Relaxed structures from a DFT study of these cases:
- Al on Ga's site with added F near the interface of amorphous Al2O3 on amorphous InGaZnO4
- Al on Ga's site near the interface of amorphous Al2O3 on amorphous InGaZnO4

They can include metastable forms and reference structures, such as a clean host or a free molecule. Learned potentials proposed many of the starting structures, and made any amorphous part.

A periodic cell (Al53Ga19In20O158Zn20), relaxed in r2SCAN:
270
Lattice="11 0 0 0 11 0 0 0 25.6374" pbc="T T T"
O 7.582 9.483 0.21
O 0.284 9.919 0.239
Ga 8.298 3.753 0.315
In 2.57 3.944 0.498
Zn 6.968 0.257 0.697
Zn 3.561 0.538 0.687
O 5.708 7.185 0.651
Ga 5.692 5.298 1.07
O 8.97 5.333 1.083
In 3.573 7.508 1.076
O 1.388 7.719 1.133
In 9.414 9.083 1.055
O 5.856 3.228 1.174
In 10.953 6.144 1.183
O 3.839 5.381 1.309
O 3.09 2.205 1.644
O 9.078 2.667 1.614
O 3.339 9.804 1.582
O 0.402 0.97 1.741
Zn 10.982 2.893 1.651
Zn 1.463 9.636 1.853
O 0.929 4.469 2.185
O 5.817 0.291 2.34
O 8.774 10.608 2.439
O 9.633 7.538 2.541
Ga 5.781 2.119 2.577
O 6.386 5.549 2.859
Zn 8.437 5.806 2.941
Ga 10.351 0.296 3.077
O 4.273 7.678 3.08
Ga 2.825 2.024 3.44
Zn 8.845 2.865 3.52
O 0.374 9.719 3.493
In 4.245 9.859 3.489
O 1.03 6.702 3.724
O 7.142 2.091 3.834
O 4.579 2.673 3.901
Zn 4.96 4.69 3.962
Ga 1.3 4.852 3.994
Ga 10.712 7.971 3.997
O 2.883 0.347 4.123
In 7.355 10.918 4.126
O 9.351 4.555 4.237
Zn 2.868 7.092 4.293
In 6.031 7.322 4.26
O 1.582 2.974 4.353
O 6.01 9.382 4.433
O 10.068 1.449 4.479
O 3.173 5.149 4.572
O 7.905 6.893 5.024
Zn 1.591 10.194 5.03
O 2.934 8.829 5.112
Ga 5.711 2.413 5.515
O 6.154 4.235 5.513
O 8.722 10.013 5.457
Zn 0.147 2.903 5.712
O 10.618 8.108 5.796
O 0.832 4.878 5.917
O 6.585 0.88 5.959
In 8.307 4.996 5.955
O 4.974 6.816 6.029
In 9.734 0.486 6.45
In 2.784 4.054 6.421
O 4.138 2.341 6.606
In 8.625 8.225 6.65
O 0.787 10.735 6.706
Zn 0.271 6.512 6.762
In 3.843 8.274 6.936
O 9.79 2.528 7.079
Zn 2.706 0.896 7.151
O 1.525 2.511 7.213
Zn 5.669 5.375 7.21
O 4.117 10.384 7.286
O 9.385 6.278 7.402
O 1.725 7.643 7.59
O 7.462 4.341 7.744
In 6.338 10.783 7.687
Ga 0.772 9.25 7.848
O 7.007 8.791 7.872
O 8.452 0.381 8.147
O 4.036 4.512 8.061
In 8.102 2.506 8.512
O 6.084 1.847 8.645
Ga 4.402 2.635 8.561
O 10.058 9.026 8.566
In 0.271 2.859 8.87
Zn 8.481 5.462 9.012
O 5.974 6.159 9.012
O 4.148 8.302 9.035
O 3.292 1.137 9.133
Ga 3.824 10.198 9.197
O 1.897 9.731 9.269
Zn 2.257 7.682 9.635
O 9.466 3.748 9.659
O 0.108 1.01 9.799
In 6.206 8.12 9.783
O 5.626 10.392 9.798
O 1.643 3.926 10.014
Ga 4.68 5.29 9.95
In 9.406 10.91 9.979
Ga 9.881 7.891 10.074
O 8.288 6.975 10.233
O 4.535 3.425 10.331
O 0.422 6.976 10.307
Zn 1.833 0.313 10.48
Zn 6.118 1.237 10.548
O 8.075 1.459 10.581
O 3.093 6.24 10.612
Ga 2.909 3.188 11.178
O 9.671 9.326 11.274
In 0.909 5.324 11.434
O 3.078 9.876 11.631
In 9.156 2.807 11.735
O 5.473 5.893 11.693
O 2.251 1.644 11.819
Zn 7.443 6.222 11.949
O 5.995 8.6 11.9
Zn 4.944 10.218 12.109
O 5.253 1.133 12.223
Al 3.845 6.235 12.221
O 10.908 3.689 12.264
O 8.087 4.486 12.402
O 3.05 4.566 12.511
O 10.146 1.111 12.8
Ga 0.958 1.34 13.066
Ga 9.763 8.866 13.058
O 8.29 7.663 13.25
Ga 2.328 9.206 13.172
O 3.34 7.451 13.34
O 0.578 8.313 13.309
O 0.647 5.633 13.553
Ga 6.011 1.834 13.686
Ga 6.657 8.482 13.653
O 7.834 2.148 13.814
O 1.482 10.797 13.908
O 5.83 3.667 13.97
Al 0.049 4.054 14.041
Al 7.701 4.015 14.051
Zn 3.984 4.058 14.059
O 6.351 10.229 14.101
O 1.099 2.651 14.309
Al 0.698 7.033 14.531
O 9.488 9.883 14.549
In 9.329 0.984 14.78
O 9.443 3.912 14.837
O 7.401 5.532 15.027
O 3.112 9.259 15.001
Al 3.672 7.551 15.213
O 5.729 7.623 15.2
O 4.104 5.716 15.31
O 5.369 1.411 15.438
O 10.243 7.224 15.492
Al 1.95 10.45 15.608
O 1.995 6.824 15.656
Al 6.249 10.892 15.706
O 3.16 3.434 15.779
Al 5.796 5.756 15.83
Al 8.688 6.452 15.904
Al 9.845 8.94 16.007
Al 1.368 2.533 16.078
O 0.718 4.311 16.095
Al 2.424 5.123 16.106
O 7.892 0.276 16.272
O 2.242 1.024 16.291
O 10.538 1.917 16.392
O 8.23 8.174 16.354
O 0.464 9.669 16.357
Al 4.669 2.724 16.46
Al 9.783 3.592 16.648
O 5.732 4.123 16.761
O 5.557 9.734 16.812
Al 6.55 8.209 16.919
O 8.063 2.838 17.214
O 8.925 5.185 17.16
O 3.945 7.676 17.267
O 6.597 6.392 17.388
Al 7.277 4.38 17.591
O 2.739 10.174 17.666
Al 7.914 1.183 17.786
Al 4.197 9.309 17.835
O 2.532 5.244 17.859
O 4.276 1.954 17.961
O 1.542 2.608 18.042
Al 2.624 1.052 18.142
Al 0.984 9.596 18.07
Al 2.755 6.909 18.346
O 10.312 3.529 18.476
O 6.488 0.565 18.641
Al 1.151 4.336 18.629
O 1.38 7.961 18.557
O 10.204 9.117 18.587
Al 10.9 1.823 18.682
O 6.784 8.519 18.706
O 0.888 0.233 18.818
O 9.342 0.854 18.767
O 0.113 5.766 18.879
Al 7.214 6.806 19.145
Al 9.454 5.064 19.217
O 7.482 4.747 19.317
Al 10.696 7.457 19.284
O 8.947 6.845 19.36
Al 5.115 1.519 19.491
O 4.563 9.348 19.622
Al 9.486 10.329 19.663
Al 6.393 9.979 19.779
O 3.325 0.884 19.899
O 3.473 6.756 19.954
O 1.879 4.266 20.337
O 5.963 6.397 20.347
O 0.466 1.938 20.453
O 5.997 2.808 20.459
O 7.997 10.214 20.514
Al 0.999 0.214 20.72
Al 4.862 7.773 20.746
Al 6.168 4.632 20.78
O 2.07 9.758 20.844
O 5.568 0.355 20.877
O 9.79 4.703 20.942
O 0.122 7.481 21.008
Al 3.764 10.464 20.955
Al 2.962 5.487 21.06
O 10.456 10.402 21.087
O 6.219 8.787 21.449
Al 1.317 3.022 21.483
O 4.388 4.58 21.628
Al 6.606 1.662 21.825
Al 0.071 5.79 21.819
Al 1.672 8.183 21.778
O 3.631 8.269 22.008
Al 7.6 9.629 22.135
O 8.274 2.345 22.25
O 1.845 6.293 22.164
O 7.199 4.862 22.295
Al 8.881 4.202 22.389
O 1.022 0.484 22.533
O 2.709 2.471 22.497
O 0.46 3.995 22.647
O 3.878 10.942 22.765
Al 4.157 3.386 22.92
Al 10.621 10.258 22.874
O 6.987 0.108 23.009
O 9.07 9.088 22.985
O 5.622 2.411 23.129
O 9.791 5.949 23.085
Al 2.486 0.872 23.315
O 0.776 8.871 23.277
O 5.031 6.439 23.59
Al 4.15 7.909 23.637
Al 6.587 5.762 23.706
Al 9.284 7.472 23.761
Al 5.356 10.83 23.754
Al 8.718 1.734 23.874
O 10.013 0.543 24.185
O 9.322 3.55 24.201
O 7.585 7.17 24.188
Al 0.106 3.949 24.34
O 5.364 9.123 24.252
O 4.064 3.482 24.687
O 2.83 8.041 24.763
O 2.158 0.55 24.973
Al 5.719 2.647 25.024
Al 1.047 8.399 25.016
O 6.697 4.608 25.09
O 5.205 0.817 25.233
O 7.513 1.958 25.18
O 0.998 5.163 25.223
O 10.27 7.67 25.228
Al 6.564 8.224 25.202
O 0.59 2.588 25.351
Al 0.452 0.752 25.51

A periodic cell (Al53Ga19In20O158Zn20, charge +2), relaxed in HSE06:
270
Lattice="11 0 0 0 11 0 0 0 25.6374" pbc="T T T"
O 7.581 9.465 0.239
O 0.25 9.903 0.244
Ga 8.304 3.736 0.29
In 2.602 3.956 0.497
Zn 6.893 0.221 0.638
O 5.7 7.201 0.64
Zn 3.526 0.54 0.651
Ga 5.702 5.321 1.059
O 9.008 5.307 1.051
In 10.968 6.127 1.113
In 3.589 7.525 1.067
O 1.398 7.706 1.114
In 9.407 9.066 1.061
O 5.85 3.224 1.171
O 3.852 5.398 1.319
O 3.066 2.199 1.638
O 9.074 2.667 1.614
Zn 10.985 2.883 1.604
O 3.343 9.824 1.612
O 0.398 0.954 1.739
Zn 1.465 9.637 1.81
O 0.926 4.466 2.178
O 5.84 0.279 2.346
O 9.668 7.516 2.527
O 8.831 10.534 2.548
Ga 5.822 2.102 2.554
O 6.416 5.584 2.857
Zn 8.471 5.776 2.883
Ga 10.394 0.293 3.105
O 4.342 7.719 3.081
Ga 2.867 2.009 3.432
Zn 8.861 2.842 3.513
O 0.43 9.715 3.491
In 4.311 9.895 3.47
O 1.099 6.719 3.716
O 7.157 2.071 3.835
O 4.619 2.683 3.871
Zn 5.008 4.694 3.937
Ga 1.363 4.876 3.942
Ga 10.769 7.964 3.944
O 2.957 0.368 4.211
O 9.335 4.54 4.234
Zn 2.916 7.128 4.245
In 7.421 10.911 4.157
In 6.076 7.348 4.284
O 1.686 3.011 4.381
O 10.128 1.439 4.526
O 6.049 9.406 4.464
O 3.234 5.193 4.57
O 7.944 6.943 5.05
Zn 1.627 10.141 5.002
O 3.009 8.822 5.146
Ga 5.755 2.422 5.454
O 6.178 4.232 5.529
Zn 0.119 2.939 5.642
O 8.737 10.098 5.624
O 10.711 8.149 5.75
O 0.852 4.896 5.862
In 8.319 5.043 5.923
O 6.628 0.921 5.957
O 5.125 6.825 6.136
In 2.772 4.02 6.305
In 9.819 0.519 6.591
O 4.144 2.359 6.555
In 8.738 8.238 6.627
Zn 0.355 6.547 6.689
O 0.906 10.732 6.738
In 3.952 8.293 6.913
Zn 2.726 0.911 6.986
O 9.768 2.576 7.076
O 1.517 2.547 7.191
Zn 5.723 5.321 7.269
O 9.479 6.295 7.347
O 4.251 10.392 7.284
O 1.837 7.648 7.629
In 6.457 10.799 7.625
O 7.511 4.456 7.751
O 7.064 8.794 7.821
Ga 0.865 9.239 7.853
O 3.974 4.517 8.035
O 8.445 0.416 8.273
Ga 4.368 2.61 8.467
In 8.096 2.574 8.497
O 10.183 8.964 8.54
O 6.075 1.931 8.61
In 0.261 3.018 8.802
O 3.276 1.117 9.036
Zn 8.694 5.493 8.977
O 4.285 8.357 9.038
Ga 3.843 10.218 9.123
O 5.911 5.94 9.323
O 1.985 9.721 9.358
O 10.898 1.099 9.548
O 9.482 3.804 9.646
Zn 2.31 7.631 9.628
In 6.375 7.91 9.566
Ga 4.34 5.175 9.815
O 5.622 10.671 9.825
O 1.678 3.967 10.013
Zn 1.598 0.488 10.07
Ga 10.07 7.969 10.11
In 9.259 0.064 10.218
O 8.432 7.048 10.178
O 4.449 3.354 10.315
O 0.571 6.975 10.444
Zn 6.008 1.643 10.599
O 7.978 1.675 10.628
O 6.276 9.738 10.718
O 3.408 6.434 10.805
Ga 2.812 2.998 11.186
O 9.815 9.405 11.306
In 1.115 5.326 11.644
O 2.11 1.395 11.658
In 9.143 2.952 11.749
O 3.596 9.223 11.924
Zn 7.828 6.429 11.992
Al 4.14 7.481 12.074
O 5.197 1.272 12.276
O 10.897 3.727 12.3
O 5.898 7.41 12.264
O 8.032 4.617 12.395
Zn 5.109 10.363 12.418
O 2.81 4.27 12.475
O 10.078 1.06 12.716
Ga 0.906 1.23 13.038
Ga 9.848 9.022 13.144
O 8.374 7.852 13.247
O 0.577 8.299 13.435
Ga 2.34 9.091 13.361
O 3.252 7.277 13.537
Ga 5.926 2.085 13.708
O 0.578 5.636 13.671
O 7.768 2.259 13.759
Ga 6.658 8.228 13.841
Zn 3.927 4.436 13.927
O 1.598 10.748 13.886
O 5.791 3.899 13.956
O 6.221 10.027 14.025
Al 0.045 4.018 14.108
Al 7.712 4.13 14.063
O 0.985 2.517 14.299
Al 0.632 7.012 14.68
O 9.537 9.982 14.656
In 9.265 1.083 14.773
O 9.405 3.861 14.846
O 7.436 5.632 15.038
O 3.134 9.214 15.108
O 5.301 1.419 15.347
O 5.695 7.561 15.322
Al 3.618 7.486 15.377
O 4.081 5.694 15.464
O 10.191 7.256 15.642
Al 6.155 10.866 15.617
O 3.106 3.43 15.731
Al 1.978 10.437 15.664
O 1.941 6.783 15.79
Al 5.806 5.703 15.873
O 0.677 4.258 16.047
Al 1.351 2.5 16.064
Al 8.633 6.5 16.083
Al 9.832 8.99 16.137
O 7.769 0.33 16.172
Al 2.387 5.064 16.164
O 2.256 1.021 16.29
O 10.501 1.889 16.399
Al 4.597 2.727 16.424
O 8.158 8.251 16.358
O 0.504 9.655 16.361
Al 9.763 3.56 16.675
O 5.756 4.071 16.744
O 5.52 9.735 16.793
Al 6.498 8.202 16.973
O 8.057 2.8 17.243
O 8.908 5.134 17.198
O 3.928 7.663 17.328
O 6.647 6.359 17.403
Al 7.265 4.319 17.644
O 2.73 10.175 17.668
Al 7.862 1.135 17.753
O 4.271 1.945 17.935
O 2.494 5.196 17.907
Al 4.183 9.31 17.863
O 1.514 2.583 18.031
Al 2.617 1.056 18.147
Al 0.992 9.579 18.073
Al 2.715 6.872 18.377
O 10.301 3.501 18.491
O 10.159 9.088 18.483
O 6.46 0.529 18.641
O 1.359 7.952 18.584
O 9.313 0.792 18.704
Al 10.868 1.784 18.664
Al 1.125 4.29 18.688
O 6.718 8.482 18.733
O 0.864 0.205 18.813
O 0.097 5.738 18.888
Al 9.437 5.046 19.225
Al 7.192 6.773 19.178
O 7.461 4.733 19.349
O 8.931 6.834 19.326
Al 10.681 7.431 19.273
Al 5.102 1.506 19.481
O 4.535 9.345 19.638
Al 9.465 10.288 19.624
Al 6.362 9.963 19.806
O 3.326 0.88 19.879
O 3.452 6.728 19.972
O 0.445 1.913 20.434
O 1.863 4.232 20.367
O 5.939 6.379 20.373
O 5.97 2.801 20.456
O 7.986 10.172 20.492
Al 0.966 0.19 20.707
Al 6.138 4.616 20.813
Al 4.838 7.759 20.756
O 2.055 9.754 20.841
O 5.556 0.353 20.881
O 9.764 4.706 20.944
Al 3.742 10.464 20.949
O 0.096 7.472 20.997
O 10.437 10.354 21.049
Al 2.939 5.465 21.085
O 6.194 8.789 21.449
Al 1.284 2.982 21.494
O 4.364 4.562 21.657
Al 6.593 1.663 21.814
Al 0.046 5.779 21.814
Al 1.653 8.169 21.77
O 3.604 8.254 22.009
Al 7.588 9.62 22.126
O 8.255 2.344 22.242
O 1.809 6.283 22.162
O 7.18 4.849 22.314
Al 8.868 4.195 22.396
O 0.977 0.473 22.512
O 2.675 2.446 22.516
O 0.418 3.967 22.635
Al 10.593 10.235 22.85
O 3.851 10.932 22.752
Al 4.133 3.349 22.924
O 6.992 0.109 22.996
O 9.055 9.073 22.972
O 5.596 2.374 23.129
O 9.778 5.936 23.088
Al 2.444 0.836 23.3
O 0.759 8.863 23.267
O 5.036 6.469 23.602
Al 4.149 7.934 23.634
Al 6.579 5.768 23.712
Al 5.345 10.851 23.715
Al 9.281 7.463 23.754
Al 8.689 1.71 23.855
O 9.983 0.517 24.167
O 9.307 3.531 24.198
O 7.586 7.17 24.189
O 5.371 9.147 24.239
Al 0.097 3.908 24.327
O 4.066 3.475 24.688
O 2.836 8.073 24.771
O 2.118 0.506 24.955
Al 5.714 2.643 25.02
Al 1.043 8.403 25.001
O 6.695 4.621 25.107
O 5.187 0.809 25.221
O 7.497 1.953 25.171
O 1.018 5.101 25.212
O 10.273 7.66 25.22
Al 6.56 8.227 25.182
O 0.556 2.546 25.334
Al 0.414 0.728 25.491

A periodic cell (Al53Ga19In20O158Zn20), relaxed in HSE06:
270
Lattice="11 0 0 0 11 0 0 0 25.6374" pbc="T T T"
O 7.577 9.462 0.213
O 0.26 9.903 0.224
Ga 8.303 3.751 0.3
In 2.585 3.95 0.484
Zn 6.907 0.223 0.648
O 5.698 7.194 0.635
Zn 3.539 0.546 0.662
In 9.404 9.068 1.045
Ga 5.686 5.31 1.063
O 8.982 5.325 1.074
In 10.955 6.129 1.144
In 3.577 7.52 1.056
O 1.389 7.706 1.105
O 5.836 3.22 1.166
O 3.835 5.399 1.275
O 3.053 2.209 1.632
O 9.08 2.683 1.609
Zn 10.99 2.88 1.612
O 3.336 9.807 1.575
O 0.384 0.949 1.719
Zn 1.458 9.638 1.817
O 0.919 4.468 2.179
O 5.806 0.283 2.315
O 9.657 7.528 2.515
O 8.805 10.555 2.482
Ga 5.814 2.103 2.562
O 6.379 5.567 2.851
Zn 8.441 5.795 2.929
Ga 10.37 0.284 3.083
O 4.295 7.702 3.065
Ga 2.848 2.019 3.432
Zn 8.855 2.854 3.518
O 0.411 9.716 3.486
In 4.271 9.878 3.456
O 1.069 6.71 3.696
O 7.168 2.042 3.809
O 4.605 2.661 3.876
Ga 10.749 7.967 3.946
Zn 5.002 4.671 3.978
Ga 1.355 4.868 3.962
O 2.904 0.344 4.121
In 7.383 10.904 4.132
O 9.299 4.548 4.261
Zn 2.886 7.112 4.257
In 6.013 7.33 4.285
O 1.645 3.003 4.365
O 6.025 9.387 4.404
O 10.117 1.45 4.482
O 3.216 5.177 4.557
O 7.89 6.905 5.006
Zn 1.609 10.177 5.032
O 2.967 8.824 5.121
Ga 5.702 2.404 5.506
O 6.176 4.204 5.522
O 8.746 10.073 5.508
Zn 0.131 2.961 5.675
O 10.624 8.109 5.738
O 6.575 0.879 5.941
O 0.859 4.916 5.882
In 8.24 5.01 5.954
O 5.055 6.841 6.121
In 2.79 4.042 6.371
In 9.771 0.542 6.491
O 4.14 2.333 6.585
In 8.652 8.23 6.567
Zn 0.282 6.547 6.726
O 0.821 10.739 6.726
In 3.863 8.3 6.926
O 9.731 2.605 7.035
Zn 2.749 0.952 7.11
O 1.494 2.543 7.191
O 4.154 10.404 7.286
Zn 5.629 5.407 7.394
O 9.39 6.312 7.369
O 1.729 7.703 7.627
In 6.377 10.823 7.67
O 7.427 4.441 7.786
O 7.063 8.819 7.81
Ga 0.823 9.318 7.929
O 3.983 4.507 8
O 8.441 0.428 8.155
In 8.087 2.564 8.511
Ga 4.417 2.739 8.566
O 6.082 1.901 8.663
O 10.139 9.072 8.665
In 0.242 3.033 8.813
Zn 8.552 5.52 9.014
O 4.205 8.339 9.006
O 3.344 1.181 9.111
Ga 3.892 10.232 9.175
O 5.915 6.114 9.29
O 1.986 9.787 9.354
O 10.969 1.108 9.553
O 9.437 3.799 9.635
Zn 2.267 7.624 9.607
In 6.29 8.143 9.641
O 5.702 10.383 9.785
O 1.656 3.924 10.02
In 9.377 10.929 9.991
Zn 1.678 0.537 10.133
O 8.325 7.065 10.229
Ga 9.985 7.912 10.158
O 4.503 3.469 10.38
Ga 4.69 5.328 10.398
O 0.489 6.935 10.406
Zn 6.143 1.234 10.558
O 8.092 1.501 10.592
O 3.262 6.515 10.816
Ga 2.856 3.049 11.195
O 9.749 9.377 11.322
In 1.165 5.335 11.617
O 2.182 1.435 11.716
In 9.187 2.845 11.741
O 3.394 9.275 11.854
O 5.418 5.992 12.05
Zn 7.527 6.275 11.976
Al 4.235 7.523 12.01
O 5.838 8.464 11.965
O 5.243 1.202 12.234
O 10.937 3.691 12.267
O 8.104 4.52 12.397
Zn 4.975 10.315 12.404
O 2.829 4.296 12.513
O 10.13 1.087 12.797
Ga 0.953 1.261 13.066
Ga 9.792 8.934 13.119
O 8.284 7.762 13.209
Ga 2.298 9.081 13.34
Zn 4.341 4.943 13.445
O 0.551 8.264 13.44
O 3.376 7.341 13.515
Ga 5.92 2.041 13.686
O 0.57 5.612 13.655
O 7.773 2.18 13.772
Ga 6.664 8.426 13.758
O 1.556 10.738 13.905
O 5.86 3.844 14.012
Al 0.057 3.988 14.057
Al 7.746 4.052 14.059
O 6.231 10.175 14.072
O 1.02 2.533 14.339
O 9.494 9.933 14.608
Al 0.637 6.971 14.673
In 9.298 1.068 14.788
O 9.44 3.794 14.843
O 7.477 5.568 15.045
O 3.103 9.21 15.112
O 5.753 7.595 15.236
Al 3.662 7.492 15.33
O 5.314 1.447 15.371
O 4.138 5.686 15.38
O 10.197 7.231 15.629
O 1.987 6.761 15.735
Al 1.949 10.43 15.652
Al 6.18 10.925 15.667
Al 5.841 5.674 15.833
O 3.079 3.398 15.852
Al 1.412 2.52 16.09
O 0.671 4.263 16.11
Al 2.46 5.043 16.101
Al 8.63 6.489 16.076
Al 9.832 8.97 16.072
O 7.818 0.315 16.215
O 2.243 0.991 16.314
Al 4.603 2.754 16.419
O 8.191 8.248 16.378
O 0.472 9.657 16.377
O 10.535 1.868 16.459
Al 9.833 3.569 16.664
O 5.761 4.087 16.782
O 5.532 9.747 16.796
Al 6.511 8.212 16.931
O 8.087 2.798 17.247
O 8.936 5.132 17.202
O 3.966 7.66 17.299
O 6.672 6.38 17.363
Al 7.294 4.308 17.627
O 2.732 10.158 17.699
Al 7.901 1.143 17.773
Al 4.193 9.306 17.848
O 4.3 1.923 17.93
O 2.522 5.212 17.868
Al 2.636 1.047 18.146
O 1.541 2.573 18.066
Al 0.99 9.578 18.086
Al 2.738 6.875 18.339
O 10.325 3.507 18.5
O 6.489 0.529 18.649
Al 10.89 1.785 18.639
Al 1.148 4.302 18.631
O 1.377 7.943 18.567
O 10.192 9.088 18.559
O 9.328 0.804 18.747
O 6.726 8.485 18.714
O 0.87 0.2 18.832
O 0.116 5.744 18.894
Al 7.205 6.776 19.145
Al 9.459 5.044 19.209
O 7.466 4.736 19.334
O 8.941 6.829 19.325
Al 10.695 7.433 19.274
Al 5.119 1.503 19.471
O 4.549 9.345 19.632
Al 9.483 10.297 19.65
Al 6.379 9.962 19.789
O 3.341 0.881 19.886
O 3.467 6.737 19.947
O 1.874 4.244 20.342
O 0.45 1.913 20.445
O 5.954 6.383 20.351
O 5.983 2.8 20.453
O 7.994 10.163 20.498
Al 0.969 0.198 20.717
Al 4.849 7.762 20.736
Al 6.154 4.62 20.787
O 2.059 9.756 20.849
O 5.571 0.35 20.879
O 9.768 4.705 20.94
Al 3.75 10.463 20.942
O 0.103 7.473 21.001
Al 2.949 5.472 21.054
O 10.439 10.371 21.082
Al 1.298 3 21.469
O 6.2 8.782 21.451
O 4.374 4.568 21.637
Al 6.597 1.661 21.811
Al 0.057 5.777 21.802
Al 1.659 8.169 21.766
O 3.614 8.248 21.997
O 1.825 6.282 22.146
Al 7.591 9.617 22.126
O 8.259 2.344 22.244
O 7.185 4.851 22.303
Al 8.871 4.197 22.387
O 0.992 0.466 22.529
O 2.686 2.453 22.498
O 0.438 3.976 22.629
O 3.86 10.933 22.748
Al 4.141 3.358 22.908
Al 10.603 10.238 22.866
O 6.992 0.104 22.997
O 9.055 9.073 22.981
O 5.605 2.386 23.121
O 9.787 5.936 23.08
Al 2.461 0.849 23.299
O 0.759 8.853 23.267
O 5.037 6.457 23.596
Al 4.148 7.92 23.623
Al 6.579 5.758 23.707
Al 5.348 10.841 23.716
Al 9.283 7.459 23.751
Al 8.695 1.721 23.86
O 9.986 0.526 24.171
O 9.31 3.54 24.194
O 7.585 7.16 24.181
O 5.366 9.135 24.232
Al 0.097 3.92 24.32
O 4.061 3.473 24.674
O 2.831 8.053 24.753
O 2.134 0.526 24.956
Al 5.713 2.643 25.016
Al 1.041 8.392 25.001
O 6.692 4.613 25.1
O 5.19 0.809 25.21
O 7.499 1.956 25.171
O 0.999 5.117 25.215
O 10.266 7.657 25.217
Al 6.556 8.217 25.176
O 0.564 2.558 25.325
Al 0.427 0.733 25.486
